Relaxed point defects in CuHgInTe3 (Cm)

Each is one defect in a periodic cell, named by the atoms that it adds and removes. Nearby atoms may have rearranged, and its site needn't be the most stable one. Unless it was free, the lattice is the bulk crystal's, which may come from another functional.

One interstitial In atom (Cu8Hg8In9Te24, charge +2, atomic moments summing to 0.7 μB), loosely relaxed in r2SCAN+rVV10:
49
Lattice="2.7008 8.9021 -5.7108 2.7008 -8.9021 -5.7108 -12.1009 0 -5.7195" pbc="T T T"
Cu -6.698 0.011 -17.048
Te -3.212 -2.193 -13.638
In -5.995 -2.299 -13.471
In -5.788 2.225 -13.485
Te -6.892 -4.469 -11.895
Te 0.499 -2.217 -11.915
Te -6.734 -0.04 -11.893
Te -6.734 4.492 -11.896
Cu -9.35 0.039 -11.453
Cu -9.349 4.411 -11.453
Cu -2.006 -2.197 -11.395
Cu -2.02 2.226 -11.404
Cu -9.401 -4.465 -11.336
Te -2.511 -4.431 -10.289
Te -9.874 -2.192 -10.273
Te -2.521 0.017 -10.255
Te -2.525 4.434 -10.255
Te -9.872 6.641 -10.272
Te -9.97 -6.679 -10.205
Hg 1.925 2.224 -9.833
Hg 2.233 -2.388 -9.684
Hg -5.196 -4.399 -9.617
Hg -5.177 -0.031 -9.456
Hg -5.18 4.482 -9.455
Te -5.764 -6.677 -8.015
Te 1.424 -0.113 -8.036
Te 1.424 4.563 -8.037
Te 1.501 -4.433 -7.883
Te -5.91 -2.26 -7.927
Te -5.888 2.226 -7.932
In -1.292 -4.382 -7.813
In -8.694 -2.152 -7.762
In -1.377 -0.001 -7.733
In -8.651 2.226 -7.676
In -1.376 4.451 -7.735
In 3.269 2.225 -7.209
Te -2.254 -6.674 -6.402
Te -2.204 -2.235 -6.204
Te -9.591 0.018 -6.186
Te -2.181 2.226 -6.194
Cu -4.709 -2.254 -5.682
Cu -4.69 2.227 -5.684
Te -5.208 -0.017 -4.575
Te 2.059 2.226 -4.382
Hg -0.469 -2.064 -3.974
Hg -7.894 -0.054 -3.909
Hg -0.71 2.226 -3.791
Te -1.198 -0.019 -2.175
In -3.991 -0.067 -2.099

Cu in place of one Te atom (Cu9Hg8In8Te23, charge +2, atomic moments summing to 0.6 μB), relaxed in r2SCAN+rVV10:
48
Lattice="2.7008 8.9021 -5.7108 2.7008 -8.9021 -5.7108 -12.1009 0 -5.7195" pbc="T T T"
Cu -6.548 -0.001 -16.731
Hg -2.404 -0.001 -15.02
Te -3.307 -2.266 -13.665
Te -3.305 2.264 -13.664
In -6.1 -2.198 -13.498
In -6.099 2.196 -13.5
Te 0.443 -2.147 -11.968
Te 0.443 2.142 -11.968
Te -6.916 -4.411 -11.906
Te -6.954 -0.001 -11.914
Te -6.917 4.408 -11.906
Cu -2.066 -2.225 -11.424
Cu -2.066 2.223 -11.422
Te -2.565 -4.462 -10.291
Te -2.579 -0.002 -10.273
Te -2.566 4.461 -10.291
Te -9.964 -2.281 -10.232
Hg -5.24 -4.456 -9.579
Hg 1.997 -2.215 -9.616
Hg -5.27 0 -9.605
Hg 1.995 2.212 -9.614
Hg -5.24 4.454 -9.579
Cu -9.854 0.004 -8.878
Te -5.928 -2.223 -7.982
Te -5.929 2.222 -7.983
Te 1.355 -4.441 -7.919
Te 1.456 -0.002 -7.919
Te 1.355 4.44 -7.921
In -1.458 -4.518 -7.755
In -1.323 -0.002 -7.799
In -1.458 4.514 -7.756
In -8.681 -2.329 -7.699
In -8.683 2.329 -7.705
Te -2.301 -2.211 -6.275
Te -9.6 0 -6.265
Te -2.303 2.208 -6.274
Cu 2.693 -4.539 -5.762
Cu 2.692 4.539 -5.764
Cu -4.806 -2.201 -5.7
Cu -4.807 2.199 -5.699
Cu 2.622 -0.002 -5.644
Te 2.028 -6.666 -4.549
Te -5.224 -0.001 -4.516
Te 2.132 2.28 -4.518
Te 2.029 6.664 -4.548
Hg -0.573 -2.682 -4.159
Hg -0.578 2.68 -4.156
In -3.64 -0.002 -2.09
